Relaxed point defects in OZn2N2C (P-4m2)

Each is one defect in a periodic cell, named by the atoms that it adds and removes. Nearby atoms may have rearranged, and its site needn't be the most stable one. Unless it was free, the lattice is the bulk crystal's, which may come from another functional.

O in place of one C atom (C9N20O11Zn20, charge +2), loosely relaxed in r2SCAN:
60
Lattice="3.2967 6.5934 -6.867 3.2967 6.5934 6.867 6.5934 -3.2967 -6.867" pbc="T T T"
C 8.243 1.651 -10.31
C 8.283 4.942 -10.295
N 8.247 1.656 -9.086
N 8.297 4.938 -9.073
Zn 8.228 3.283 -7.98
Zn 8.231 6.588 -7.993
Zn 11.534 6.777 -7.791
O 6.619 0.014 -6.873
O 6.596 3.291 -6.88
O 9.892 3.314 -6.872
O 6.57 6.576 -6.867
O 9.873 6.587 -6.863
Zn 6.407 -1.644 -5.943
Zn 6.77 8.235 -5.935
Zn 6.584 1.671 -5.765
Zn 6.605 4.908 -5.762
Zn 3.303 4.938 -5.744
Zn 9.883 4.947 -5.724
Zn 9.884 8.26 -5.726
N 4.973 -1.649 -4.655
N 8.238 1.591 -4.66
N 4.959 1.654 -4.654
N 8.233 4.938 -4.654
N 4.954 5.007 -4.658
N 8.21 8.243 -4.653
N 11.539 8.241 -4.669
N 4.936 8.254 -4.639
C 4.953 1.649 -3.43
C 8.239 1.604 -3.438
C 8.239 4.942 -3.431
C 4.952 4.987 -3.436
O 4.942 8.24 -3.43
C 8.2 8.247 -3.427
N 1.651 1.648 -2.217
N 4.95 1.644 -2.204
N 8.236 1.619 -2.212
N 8.242 4.946 -2.205
N 4.952 4.969 -2.209
N 4.962 8.237 -2.221
N 8.189 8.252 -2.204
N 8.243 11.532 -2.218
Zn 1.64 -0.003 -1.154
Zn 1.659 3.301 -1.158
Zn 4.967 3.291 -1.134
Zn 8.215 3.296 -1.139
Zn 8.259 6.601 -1.135
Zn 8.26 9.907 -1.11
Zn 4.963 6.41 -0.928
O 3.29 3.304 -0.005
O 6.593 3.292 0.001
O 6.624 6.601 0.005
O 6.6 9.867 0
O 6.597 13.174 -0.01
Zn 3.296 4.949 1.122
Zn 6.599 4.919 1.132
Zn 6.605 8.237 1.152
N 4.948 4.943 2.199
N 4.946 8.239 2.2
C 4.948 4.942 3.426
C 4.947 8.24 3.425

O in place of one C atom (C9N20O11Zn20, charge -2), loosely relaxed in r2SCAN:
60
Lattice="3.2967 6.5934 -6.867 3.2967 6.5934 6.867 6.5934 -3.2967 -6.867" pbc="T T T"
C 8.272 1.638 -10.3
C 8.244 4.92 -10.286
N 8.284 1.637 -9.076
N 8.227 4.936 -9.059
Zn 8.268 3.288 -7.966
Zn 8.253 6.589 -7.953
Zn 8.236 -0.002 -7.931
O 6.539 0.045 -6.93
O 6.606 3.316 -6.862
O 9.938 6.593 -6.919
O 6.626 6.618 -6.835
Zn 6.592 1.636 -5.77
Zn 9.941 4.941 -5.843
Zn 3.307 4.958 -5.781
Zn 6.612 4.973 -5.752
Zn 9.909 8.197 -5.797
Zn 6.638 -1.581 -5.716
Zn 6.444 8.239 -5.492
N 4.932 1.652 -4.671
N 8.226 1.799 -4.674
N 4.958 4.917 -4.662
N 8.298 4.962 -4.683
N 8.292 8.245 -4.661
N 11.554 8.224 -4.658
N 4.925 -1.685 -4.641
N 4.818 8.611 -4.568
C 8.224 1.738 -3.452
C 8.268 4.958 -3.459
C 4.929 1.642 -3.446
C 4.939 4.904 -3.434
O 4.475 7.815 -3.432
C 8.351 8.279 -3.438
N 5.325 8.096 -2.307
N 4.92 1.631 -2.222
N 1.637 1.665 -2.208
N 8.224 1.671 -2.228
N 4.924 4.876 -2.211
N 8.226 4.959 -2.233
N 8.399 8.296 -2.215
N 8.242 11.601 -2.179
Zn 4.997 9.726 -1.37
Zn 4.982 6.615 -1.174
Zn 8.176 6.636 -1.16
Zn 4.901 3.256 -1.078
Zn 8.226 3.301 -1.113
Zn 8.247 9.92 -1.108
Zn 1.666 0.057 -1.02
O 3.284 3.269 0.031
O 6.575 3.286 -0.004
O 9.852 3.311 -0.009
O 3.312 6.54 0.008
O 6.616 6.557 0.047
O 6.606 9.902 -0.017
Zn 3.286 4.905 1.128
Zn 6.591 4.917 1.125
Zn 6.583 8.252 1.062
N 4.938 4.942 2.24
N 4.957 8.232 2.211
C 4.946 8.246 3.435
C 4.939 4.977 3.464

O in place of one C atom (C9N20O11Zn20, charge -1, atomic moments summing to 0.8 μB), loosely relaxed in r2SCAN:
60
Lattice="3.2967 6.5934 -6.867 3.2967 6.5934 6.867 6.5934 -3.2967 -6.867" pbc="T T T"
C 8.265 1.64 -10.302
C 8.23 4.94 -10.283
N 8.277 1.65 -9.077
N 8.228 4.96 -9.056
Zn 8.256 3.301 -7.975
Zn 8.237 0.009 -7.948
Zn 8.237 6.608 -7.945
O 6.563 0.025 -6.893
O 6.601 3.327 -6.865
O 9.94 6.577 -6.929
O 6.602 6.656 -6.808
Zn 6.584 1.656 -5.778
Zn 3.299 4.939 -5.784
Zn 9.929 4.947 -5.81
Zn 6.602 4.978 -5.753
Zn 9.915 8.19 -5.797
Zn 6.601 -1.623 -5.736
Zn 6.528 8.303 -5.541
N 4.94 1.655 -4.664
N 8.226 1.749 -4.682
N 4.947 4.946 -4.664
N 8.28 4.971 -4.68
N 11.551 8.217 -4.66
N 4.92 -1.677 -4.639
N 8.3 8.226 -4.646
N 4.846 8.486 -4.608
C 8.223 1.697 -3.46
C 8.257 4.957 -3.456
C 4.933 1.647 -3.439
C 4.935 4.924 -3.436
O 4.504 7.867 -3.431
C 8.34 8.248 -3.421
N 5.29 8.133 -2.31
N 4.919 1.642 -2.215
N 1.642 1.665 -2.206
N 8.223 1.65 -2.235
N 4.923 4.903 -2.213
N 8.226 4.946 -2.23
N 8.38 8.263 -2.198
N 8.248 11.583 -2.181
Zn 5.009 9.766 -1.313
Zn 4.977 6.622 -1.159
Zn 1.668 0.045 -1.054
Zn 4.912 3.277 -1.085
Zn 8.229 3.288 -1.123
Zn 8.21 6.605 -1.13
Zn 8.25 9.906 -1.113
O 3.282 3.284 0.036
O 6.583 3.276 -0.005
O 9.866 3.301 -0.01
O 3.312 6.574 -0.008
O 6.611 6.559 0.029
O 6.595 9.881 -0.026
Zn 3.295 4.945 1.115
Zn 6.584 4.914 1.119
Zn 6.591 8.237 1.08
N 4.935 4.936 2.237
N 4.956 8.236 2.212
C 4.948 8.247 3.436
C 4.941 4.965 3.461

N in place of one Zn atom (C10N21O10Zn19, charge +1), loosely relaxed in r2SCAN:
60
Lattice="3.2967 6.5934 -6.867 3.2967 6.5934 6.867 6.5934 -3.2967 -6.867" pbc="T T T"
N 9.447 3.863 -12.145
C 8.38 4.831 -10.427
C 8.202 1.625 -10.27
N 8.26 5.01 -9.265
N 8.246 1.709 -9.058
Zn 8.124 0.026 -7.886
Zn 8.246 3.271 -7.887
Zn 8.367 6.625 -7.94
O 6.536 0.201 -6.903
O 6.615 3.377 -6.852
O 6.695 6.625 -6.879
O 9.949 6.572 -6.866
Zn 9.934 4.938 -5.752
Zn 6.628 1.655 -5.706
Zn 6.625 4.998 -5.739
Zn 9.845 8.192 -5.742
Zn 6.526 8.302 -5.735
Zn 3.301 4.491 -5.468
N 5.097 -1.955 -4.847
N 8.286 5.013 -4.67
N 8.207 8.256 -4.689
N 4.937 1.618 -4.643
N 8.274 1.757 -4.591
N 4.987 4.925 -4.643
N 11.476 8.11 -4.631
N 4.972 8.328 -4.622
C 8.189 8.278 -3.464
C 4.93 1.619 -3.423
C 8.299 1.73 -3.372
C 4.978 4.934 -3.412
C 8.256 5.003 -3.448
C 4.95 8.284 -3.417
N 4.922 1.62 -2.195
N 1.621 1.72 -2.209
N 4.962 4.929 -2.193
N 8.22 5 -2.224
N 4.848 8.252 -2.175
N 8.163 8.291 -2.242
N 8.289 11.576 -2.189
N 8.329 1.711 -2.138
Zn 2.027 0.074 -1.309
Zn 7.948 3.379 -1.222
Zn 4.818 3.277 -1.114
Zn 4.943 6.608 -1.14
Zn 8.279 6.644 -1.107
Zn 4.992 9.893 -1.135
Zn 8.294 9.884 -1.108
O 6.478 3.24 0
O 3.24 3.338 0.004
O 6.583 6.54 -0.027
O 3.302 6.596 0.012
O 6.633 9.814 -0.002
O 9.465 3.66 0.351
Zn 6.571 4.909 1.007
Zn 3.303 4.944 1.137
Zn 6.624 8.128 1.078
N 5.007 4.944 2.225
N 4.988 8.237 2.21
C 4.997 4.965 3.446
C 4.953 8.277 3.429

N in place of one Zn atom (C10N21O10Zn19, charge +3), loosely relaxed in r2SCAN:
60
Lattice="3.2967 6.5934 -6.867 3.2967 6.5934 6.867 6.5934 -3.2967 -6.867" pbc="T T T"
C 8.589 4.932 -10.388
C 8.198 1.74 -10.312
N 8.295 5.029 -9.248
N 8.249 1.763 -9.099
Zn 8.136 0.074 -7.96
Zn 8.298 6.645 -7.894
Zn 8.245 3.247 -7.838
O 6.589 0.183 -6.888
O 6.611 6.609 -6.873
O 9.929 6.557 -6.865
O 6.604 3.373 -6.847
O 6.586 -2.586 -6.495
Zn 6.516 8.29 -5.876
Zn 6.64 1.678 -5.735
Zn 9.921 4.934 -5.711
Zn 6.576 4.981 -5.725
Zn 9.772 8.194 -5.706
Zn 3.241 4.422 -5.481
N 6.594 -2.092 -5.361
N 5.392 -1.854 -4.803
N 4.496 8.062 -4.796
N 4.896 4.997 -4.657
N 8.25 4.973 -4.675
N 8.063 8.236 -4.691
N 11.465 8.292 -4.682
N 4.99 1.594 -4.623
N 8.322 1.608 -4.628
C 8.252 4.957 -3.453
C 4.608 8.198 -3.511
C 8.086 8.251 -3.46
C 4.961 1.617 -3.401
C 8.323 1.61 -3.409
C 4.937 4.973 -3.425
N 4.908 8.262 -2.368
N 4.936 1.634 -2.174
N 8.306 1.611 -2.176
N 1.652 1.754 -2.237
N 8.249 4.948 -2.224
N 4.976 4.955 -2.205
N 8.115 8.255 -2.24
N 8.292 11.552 -2.209
Zn 1.967 0.079 -1.36
Zn 7.832 3.296 -1.363
Zn 4.815 3.295 -1.12
Zn 8.354 6.605 -1.128
Zn 8.292 9.871 -1.124
Zn 4.999 6.532 -1.045
Zn 4.985 9.917 -1.036
O 6.507 3.226 -0.003
O 3.222 3.359 0.007
O 6.647 6.527 -0.028
O 3.349 6.626 -0.014
O 6.625 9.76 -0.017
Zn 6.634 4.878 0.995
Zn 3.381 4.972 1.146
Zn 6.667 8.096 1.121
N 5.091 4.944 2.205
N 5.005 8.302 2.18
C 5.047 4.952 3.428
C 4.977 8.324 3.403

N in place of one Zn atom (C10N21O10Zn19, charge -1), loosely relaxed in r2SCAN:
60
Lattice="3.2967 6.5934 -6.867 3.2967 6.5934 6.867 6.5934 -3.2967 -6.867" pbc="T T T"
N 9.875 3.987 -11.372
C 8.169 1.671 -10.301
C 8.396 4.93 -10.22
N 8.291 1.679 -9.084
N 8.201 4.99 -9.031
Zn 8.21 -0.003 -7.985
Zn 8.234 3.26 -7.925
Zn 8.162 6.648 -7.893
Zn 11.566 6.706 -7.851
O 6.622 0.157 -6.976
O 6.579 3.326 -6.878
O 6.477 6.6 -6.866
O 9.84 6.62 -6.854
Zn 6.633 1.617 -5.776
Zn 6.527 4.944 -5.768
Zn 9.9 4.953 -5.778
Zn 6.239 8.237 -5.763
Zn 9.72 8.267 -5.719
Zn 3.245 5.395 -5.577
N 8.347 1.635 -4.72
N 8.226 4.961 -4.724
N 11.383 8.24 -4.657
N 7.973 8.256 -4.715
N 5.32 -1.755 -4.598
N 5.002 1.62 -4.616
N 4.936 4.897 -4.597
N 4.552 8.118 -4.564
C 8.234 1.598 -3.497
C 8.21 4.966 -3.496
C 8.068 8.271 -3.486
C 4.958 1.645 -3.395
C 4.956 4.932 -3.375
C 4.79 8.216 -3.32
N 8.083 1.584 -2.287
N 1.692 1.669 -2.266
N 8.184 4.969 -2.274
N 8.167 8.28 -2.269
N 8.37 11.492 -2.325
N 4.903 1.663 -2.17
N 4.965 4.956 -2.149
N 4.994 8.283 -2.135
Zn 1.589 -0.022 -1.224
Zn 8.199 3.283 -1.209
Zn 4.922 3.301 -1.052
Zn 8.335 6.615 -1.14
Zn 8.197 9.922 -1.108
Zn 5.045 6.576 -1.028
O 3.258 3.282 0.02
O 6.609 3.29 -0.003
O 3.336 6.601 -0.022
O 6.696 6.593 0.017
O 6.613 9.916 0.03
Zn 3.436 4.94 1.106
Zn 6.939 4.931 1.068
Zn 6.67 8.292 1.095
N 5.187 4.935 2.093
N 4.973 8.234 2.153
C 5.127 4.908 3.323
C 4.976 8.254 3.379
O 3.255 6.33 6.532

N in place of one Zn atom (C10N21O10Zn19, charge -3), loosely relaxed in r2SCAN:
60
Lattice="3.2967 6.5934 -6.867 3.2967 6.5934 6.867 6.5934 -3.2967 -6.867" pbc="T T T"
C 8.17 4.865 -10.309
C 8.252 1.531 -10.157
N 8.436 4.86 -9.089
N 8.231 1.555 -8.942
Zn 8.445 6.513 -8.079
Zn 8.211 3.27 -7.981
Zn 8.071 -0.221 -7.481
O 6.313 0.342 -7.029
O 6.859 6.568 -6.975
O 6.572 3.382 -6.882
O 9.857 3.36 -6.841
O 10.022 6.605 -6.847
Zn 6.866 8.314 -5.943
Zn 6.482 1.724 -5.785
Zn 6.671 5.029 -5.839
Zn 3.255 4.794 -5.697
Zn 9.944 4.981 -5.716
Zn 10.03 8.248 -5.735
N 8.176 1.677 -4.756
N 5.007 4.974 -4.749
N 4.395 8.265 -4.699
N 8.341 8.277 -4.691
N 4.689 -1.724 -4.624
N 4.858 1.714 -4.642
N 8.267 4.973 -4.639
N 11.572 8.07 -4.524
C 8.163 1.626 -3.529
C 4.997 5 -3.526
C 4.698 8.254 -3.535
C 8.199 8.31 -3.473
C 4.933 1.671 -3.425
C 8.218 4.953 -3.417
N 8.144 1.607 -2.31
N 4.981 5.008 -2.303
N 4.901 8.259 -2.293
N 8.038 8.325 -2.266
N 5.03 1.647 -2.205
N 8.156 4.942 -2.195
N 8.328 11.602 -2.159
N 1.638 1.644 -2.08
Zn 5.012 3.359 -1.207
Zn 4.818 6.655 -1.191
Zn 5.033 9.869 -1.184
Zn 8.242 3.27 -1.124
Zn 8.057 6.639 -1.137
Zn 8.214 9.951 -1.097
Zn 1.573 0.222 -0.607
O 6.463 12.695 -0.166
O 3.457 3.468 -0.1
O 6.59 3.265 -0.019
O 6.42 6.546 -0.017
O 6.589 9.733 0.02
N 1.667 1.663 0.933
Zn 6.477 4.907 1.101
Zn 3.289 4.99 1.096
Zn 6.503 8.127 1.157
N 4.854 4.975 2.263
N 4.923 8.178 2.339
C 4.935 4.986 3.497
C 4.927 8.21 3.575

N in place of one Zn atom (C10N21O10Zn19, charge +2, atomic moments summing to 0.8 μB), loosely relaxed in r2SCAN:
60
Lattice="3.2967 6.5934 -6.867 3.2967 6.5934 6.867 6.5934 -3.2967 -6.867" pbc="T T T"
N 9.467 3.96 -12.184
C 8.411 4.844 -10.45
C 8.18 1.64 -10.276
N 8.318 5.004 -9.285
N 8.201 1.709 -9.063
Zn 8.368 6.614 -7.954
Zn 8.119 0.027 -7.9
Zn 8.236 3.236 -7.855
O 6.534 0.194 -6.888
O 9.891 3.307 -6.857
O 6.599 3.378 -6.85
O 6.69 6.625 -6.893
O 9.947 6.56 -6.865
Zn 9.854 8.19 -5.76
Zn 6.592 8.299 -5.84
Zn 6.617 1.668 -5.712
Zn 9.914 4.931 -5.732
Zn 6.611 4.998 -5.735
Zn 3.29 4.471 -5.463
N 5.09 -1.953 -4.875
N 4.959 4.971 -4.66
N 8.264 5.022 -4.674
N 8.205 8.246 -4.668
N 4.934 1.614 -4.649
N 8.264 1.751 -4.595
N 11.469 8.136 -4.638
N 5.179 8.368 -4.558
C 8.238 5.01 -3.452
C 4.925 1.613 -3.428
C 8.289 1.717 -3.375
C 4.958 4.963 -3.429
C 5.096 8.301 -3.364
C 8.158 8.263 -3.445
N 4.921 1.614 -2.201
N 1.612 1.717 -2.205
N 4.944 4.945 -2.21
N 8.203 5.003 -2.226
N 8.097 8.271 -2.222
N 8.292 11.552 -2.189
N 8.315 1.699 -2.142
N 4.964 8.256 -2.127
Zn 2.009 0.066 -1.328
Zn 7.924 3.377 -1.239
Zn 4.82 3.287 -1.145
Zn 4.935 6.574 -1.102
Zn 8.282 6.613 -1.081
Zn 4.991 9.935 -1.092
Zn 8.276 9.886 -1.089
O 6.458 3.222 -0.009
O 3.242 3.349 -0.013
O 6.586 6.525 -0.013
O 6.629 9.792 0.009
O 9.443 3.684 0.334
Zn 6.546 4.884 1.012
Zn 3.302 4.953 1.145
Zn 6.608 8.106 1.106
N 4.988 4.923 2.225
N 4.973 8.236 2.212
C 4.989 4.944 3.446
C 4.942 8.276 3.432

N in place of one Zn atom (C10N21O10Zn19, charge -2, atomic moments summing to 0.7 μB), loosely relaxed in r2SCAN:
60
Lattice="3.2967 6.5934 -6.867 3.2967 6.5934 6.867 6.5934 -3.2967 -6.867" pbc="T T T"
C 8.239 1.622 -10.257
C 8.204 4.908 -10.286
N 8.43 4.921 -9.057
N 8.263 1.665 -9.04
Zn 8.228 3.326 -7.97
Zn 8.383 6.565 -8.05
Zn 8.164 0.001 -7.856
O 6.489 0.242 -7.017
O 6.752 6.59 -6.962
O 6.584 3.347 -6.867
O 9.862 3.341 -6.808
O 9.962 6.622 -6.821
Zn 6.756 8.352 -6.01
Zn 6.535 1.659 -5.792
Zn 6.641 5.014 -5.828
Zn 3.267 4.857 -5.726
Zn 9.921 4.987 -5.719
Zn 9.909 8.28 -5.742
N 8.203 1.586 -4.72
N 4.913 1.673 -4.654
N 4.984 4.959 -4.728
N 8.25 4.971 -4.656
N 8.207 8.292 -4.702
N 4.765 -1.696 -4.608
N 11.52 8.141 -4.615
N 4.435 8.049 -4.526
C 8.154 1.58 -3.493
C 4.972 5.011 -3.506
C 8.146 8.29 -3.475
C 4.936 1.671 -3.434
C 8.208 4.95 -3.433
C 4.786 8.254 -3.364
N 8.085 1.594 -2.277
N 4.956 5.036 -2.283
N 8.097 8.278 -2.257
N 4.963 1.679 -2.21
N 8.157 4.935 -2.211
N 8.345 11.579 -2.184
N 1.639 1.648 -2.121
N 4.922 8.274 -2.136
Zn 4.977 3.383 -1.203
Zn 8.191 3.273 -1.127
Zn 4.859 6.618 -1.09
Zn 8.176 6.599 -1.106
Zn 5.025 9.935 -1.075
Zn 8.236 9.914 -1.11
Zn 1.569 0.097 -0.828
O 6.46 12.713 -0.226
O 3.363 3.463 -0.121
O 6.538 3.292 -0.018
O 6.512 6.555 -0.007
O 6.626 9.762 0.04
N 1.569 1.455 1.125
Zn 6.549 4.922 1.117
Zn 3.293 4.98 1.128
Zn 6.555 8.141 1.144
N 4.891 4.962 2.236
N 4.942 8.195 2.297
C 4.96 4.97 3.466
C 4.939 8.217 3.527

Zn in place of one O atom (C10N20O9Zn21, charge +2), loosely relaxed in r2SCAN:
60
Lattice="3.2967 6.5934 -6.867 3.2967 6.5934 6.867 6.5934 -3.2967 -6.867" pbc="T T T"
Zn 9.277 3.291 -12.747
C 8.319 1.725 -10.382
C 8.297 4.904 -10.366
N 8.271 1.727 -9.176
N 8.21 4.962 -9.163
Zn 8.256 0.082 -8.005
Zn 8.243 3.342 -7.958
Zn 8.15 6.592 -7.972
O 6.578 0.303 -6.948
O 9.864 3.283 -6.854
O 6.566 3.457 -6.94
O 9.847 6.526 -6.913
O 6.492 6.663 -6.895
Zn 6.546 1.94 -5.757
Zn 6.59 5.069 -5.775
Zn 9.894 8.129 -5.798
Zn 6.61 8.284 -5.773
Zn 9.894 4.925 -5.736
Zn 6.73 -0.855 -5.506
Zn 3.453 4.153 -5.485
N 11.663 8.305 -4.767
N 5.071 -1.742 -4.75
N 4.926 1.631 -4.657
N 8.192 1.67 -4.68
N 8.225 4.983 -4.68
N 8.274 8.231 -4.718
N 4.989 4.881 -4.61
N 4.985 8.336 -4.632
C 8.199 1.616 -3.456
C 8.226 4.961 -3.459
C 8.258 8.243 -3.492
C 4.924 1.639 -3.425
C 4.984 4.892 -3.376
C 4.961 8.222 -3.404
N 8.236 8.252 -2.27
N 4.917 1.64 -2.205
N 8.204 1.568 -2.229
N 4.975 4.897 -2.161
N 8.227 4.948 -2.23
N 4.93 8.14 -2.193
N 1.534 1.682 -2.139
N 8.103 11.629 -2.142
Zn 8.12 3.269 -1.274
Zn 8.209 6.618 -1.168
Zn 8.227 9.89 -1.197
Zn 4.938 3.254 -1.061
Zn 4.924 6.534 -1.063
Zn 4.91 9.816 -1.125
Zn 1.427 0.055 -0.969
O 6.582 9.595 -0.056
O 6.629 3.23 0.014
O 3.277 3.341 -0.007
O 6.602 6.453 -0.015
Zn 6.552 4.864 1.132
Zn 3.302 4.949 1.154
Zn 6.549 7.969 1.17
N 4.955 4.958 2.275
N 4.934 8.246 2.275
C 4.89 5.01 3.501
C 4.886 8.251 3.503

Zn in place of one O atom (C10N20O9Zn21, charge +4), loosely relaxed in r2SCAN:
60
Lattice="3.2967 6.5934 -6.867 3.2967 6.5934 6.867 6.5934 -3.2967 -6.867" pbc="T T T"
C 8.306 1.619 -10.27
C 8.216 5.005 -10.306
N 8.27 1.696 -9.079
N 8.215 4.975 -9.11
Zn 8.4 6.602 -7.958
Zn 8.169 0.019 -7.942
Zn 8.245 3.347 -7.912
O 6.516 0.258 -6.93
O 6.597 3.477 -6.903
O 10.014 6.442 -6.911
O 6.739 6.662 -6.876
Zn 6.529 1.931 -5.774
Zn 9.97 4.811 -5.759
Zn 6.672 5.068 -5.734
Zn 9.774 7.857 -5.701
Zn 6.566 8.272 -5.725
Zn 6.646 -0.821 -5.423
Zn 3.5 4.215 -5.404
Zn 11.48 9.867 -5.405
N 4.912 -1.536 -4.704
N 8.147 1.584 -4.693
N 8.339 4.985 -4.679
N 11.629 8.11 -4.669
N 4.879 8.201 -4.709
N 8.23 8.257 -4.685
N 4.925 1.676 -4.637
N 5.049 4.959 -4.592
C 8.189 1.583 -3.473
C 8.313 4.965 -3.462
C 4.923 8.176 -3.474
C 8.253 8.276 -3.456
C 4.969 1.661 -3.412
C 5.061 4.904 -3.363
N 4.966 8.166 -2.26
N 5.026 1.64 -2.186
N 8.22 1.583 -2.242
N 1.662 1.728 -2.215
N 8.264 4.946 -2.228
N 8.273 8.292 -2.239
N 8.208 11.603 -2.198
N 5.071 4.866 -2.142
Zn 7.685 3.271 -1.519
Zn 2.191 0.06 -1.415
Zn 4.903 6.566 -1.151
Zn 8.198 6.628 -1.205
Zn 5.049 9.82 -1.173
Zn 8.287 9.926 -1.17
Zn 4.738 3.243 -1.11
O 6.576 6.565 -0.084
O 3.213 3.294 0.014
O 3.297 6.528 -0.029
O 6.655 9.747 -0.04
O 6.744 3.235 0.166
Zn 3.207 4.924 1.114
Zn 6.341 5.101 1.065
Zn 6.614 8.087 1.085
N 4.835 4.912 2.223
N 4.999 8.233 2.203
C 4.872 4.97 3.442
C 4.974 8.281 3.421

Zn in place of one O atom (C10N20O9Zn21, charge -2), loosely relaxed in r2SCAN:
60
Lattice="3.2967 6.5934 -6.867 3.2967 6.5934 6.867 6.5934 -3.2967 -6.867" pbc="T T T"
C 8.364 1.634 -10.373
C 8.216 5.086 -10.139
N 8.234 1.582 -9.152
N 8.387 4.946 -8.929
Zn 8.051 -0.065 -7.984
Zn 8.299 3.22 -8.006
Zn 8.381 6.624 -7.887
Zn 5.004 6.356 -7.745
O 6.628 3.429 -6.961
O 6.495 0.342 -6.882
O 10.008 6.581 -6.783
O 6.747 6.689 -6.813
Zn 3.633 4.842 -5.963
Zn 6.528 1.913 -5.766
Zn 6.663 5.021 -5.81
Zn 10.027 8.279 -5.759
Zn 9.989 4.899 -5.75
Zn 6.601 8.283 -5.687
Zn 6.711 -1.18 -5.559
N 8.2 1.847 -4.727
N 8.326 4.961 -4.747
N 8.339 8.188 -4.663
N 11.763 8.278 -4.729
N 4.943 1.731 -4.616
N 5.138 4.82 -4.576
N 4.827 -1.334 -4.474
N 5.118 8.655 -4.432
C 8.042 1.589 -3.539
C 8.103 4.972 -3.542
C 4.869 1.661 -3.399
C 4.959 4.879 -3.375
C 8.296 8.166 -3.44
C 5.081 8.391 -3.238
N 7.832 1.415 -2.352
N 7.82 4.955 -2.356
N 8.399 11.463 -2.295
N 4.764 1.61 -2.182
N 4.73 4.919 -2.171
N 8.243 8.142 -2.217
N 1.484 1.489 -2.101
N 5.01 8.197 -2.034
Zn 7.705 3.155 -1.259
Zn 8.279 9.824 -1.182
Zn 4.597 3.266 -1.119
Zn 8.21 6.448 -1.082
Zn 4.956 6.516 -1.059
Zn 5.049 9.934 -1.022
O 6.151 3.216 0.017
O 3.055 3.298 0.041
O 6.578 6.495 0.036
O 3.307 6.558 0.019
O 6.696 9.677 0.007
Zn 9.475 3.615 0.057
Zn 6.707 4.801 1.066
Zn 3.265 4.927 1.129
Zn 6.604 8.089 1.161
N 4.947 4.894 2.129
N 4.983 8.144 2.32
C 5.007 4.885 3.352
C 4.887 8.105 3.543

Zn in place of one O atom (C10N20O9Zn21, charge -4), loosely relaxed in r2SCAN:
60
Lattice="3.2967 6.5934 -6.867 3.2967 6.5934 6.867 6.5934 -3.2967 -6.867" pbc="T T T"
C 8.056 5.337 -10.061
C 8.044 1.224 -10.026
N 8.291 1.614 -8.868
N 8.437 5.068 -8.909
Zn 8.406 3.346 -8.054
Zn 8.096 -0.105 -7.88
Zn 8.348 6.749 -7.839
O 6.665 3.441 -7.014
O 6.478 0.166 -6.811
O 10.04 6.646 -6.849
O 6.671 6.76 -6.847
Zn 12.353 9.805 -6.051
Zn 6.593 1.885 -5.863
Zn 6.685 5.092 -5.949
Zn 3.577 4.585 -5.768
Zn 10.294 8.394 -5.794
Zn 10.112 5.037 -5.747
Zn 6.655 8.307 -5.719
Zn 6.656 -1.384 -5.547
N 8.251 1.873 -4.786
N 8.377 5.019 -4.843
N 5.025 1.817 -4.676
N 8.383 8.309 -4.736
N 5.299 4.715 -4.61
N 5.132 8.665 -4.49
N 4.464 -0.931 -4.315
N 11.118 7.343 -4.24
C 8.137 1.635 -3.585
C 8.193 5.035 -3.635
C 4.916 1.731 -3.462
C 8.362 8.236 -3.522
C 5.058 4.903 -3.435
C 5.127 8.439 -3.289
N 7.996 1.489 -2.386
N 7.958 5.015 -2.437
N 4.749 1.672 -2.256
N 4.713 5.035 -2.266
N 8.357 8.182 -2.289
N 8.153 11.519 -2.282
N 1.469 1.576 -2.155
N 5.085 8.268 -2.08
Zn 7.992 3.297 -1.295
Zn 4.612 3.361 -1.207
Zn 8.237 6.52 -1.168
Zn 8.309 9.856 -1.213
Zn 5.005 6.574 -1.099
Zn 5.113 9.996 -1.013
O 6.247 3.257 -0.259
O 3.131 3.332 0.047
O 6.635 6.392 -0.04
O 3.398 6.66 0.019
O 6.757 9.541 0.004
Zn 6.822 4.643 1.072
Zn 3.344 5.01 1.071
Zn 6.695 7.893 1.174
N 4.965 4.783 2.138
N 5.065 7.869 2.299
C 4.905 4.857 3.358
C 4.939 8.049 3.508
Zn 4.057 6.511 5.839

Zn in place of one O atom (C10N20O9Zn21, charge +1, atomic moments summing to 0.6 μB), loosely relaxed in r2SCAN:
60
Lattice="3.2967 6.5934 -6.867 3.2967 6.5934 6.867 6.5934 -3.2967 -6.867" pbc="T T T"
C 8.351 1.711 -10.46
C 8.279 4.922 -10.312
N 8.302 1.646 -9.246
N 8.242 4.922 -9.103
Zn 8.197 0.028 -8.056
Zn 8.286 3.243 -8.006
Zn 8.204 6.571 -7.943
O 6.62 3.403 -6.96
O 6.564 0.295 -6.945
O 9.905 6.535 -6.896
O 6.552 6.632 -6.88
Zn 12.489 9.966 -6.056
Zn 3.692 4.582 -5.785
Zn 9.981 4.91 -5.753
Zn 6.656 5.017 -5.8
Zn 6.575 8.247 -5.764
Zn 9.897 8.16 -5.799
Zn 6.561 1.92 -5.739
Zn 6.669 -0.871 -5.494
N 11.691 8.367 -4.836
N 5.01 -1.664 -4.692
N 8.309 4.971 -4.739
N 8.257 8.201 -4.721
N 4.968 1.561 -4.633
N 8.198 1.691 -4.638
N 4.947 8.34 -4.62
N 5.175 4.685 -4.529
C 8.214 5.006 -3.524
C 8.257 8.231 -3.497
C 4.93 1.598 -3.406
C 8.192 1.667 -3.413
C 4.955 8.254 -3.39
C 5.047 4.814 -3.32
N 8.088 5.031 -2.306
N 8.254 8.25 -2.274
N 4.877 1.617 -2.186
N 8.177 1.652 -2.185
N 4.966 8.196 -2.175
N 8.144 11.581 -2.18
N 1.472 1.557 -2.077
N 4.897 4.906 -2.112
Zn 7.947 3.398 -1.252
Zn 8.263 9.875 -1.193
Zn 4.785 3.242 -1.062
Zn 4.942 6.56 -1.071
Zn 8.185 6.628 -1.143
Zn 4.981 9.881 -1.093
Zn 1.407 -0.097 -0.854
O 6.426 3.237 0.017
O 3.161 3.31 0.022
O 6.589 6.522 0.019
O 3.288 6.562 0.01
O 6.637 9.659 -0.019
Zn 3.276 4.934 1.148
Zn 6.547 4.888 1.11
Zn 6.573 8.083 1.199
N 4.933 4.943 2.238
N 4.959 8.201 2.34
C 4.894 4.978 3.465
C 4.869 8.161 3.565
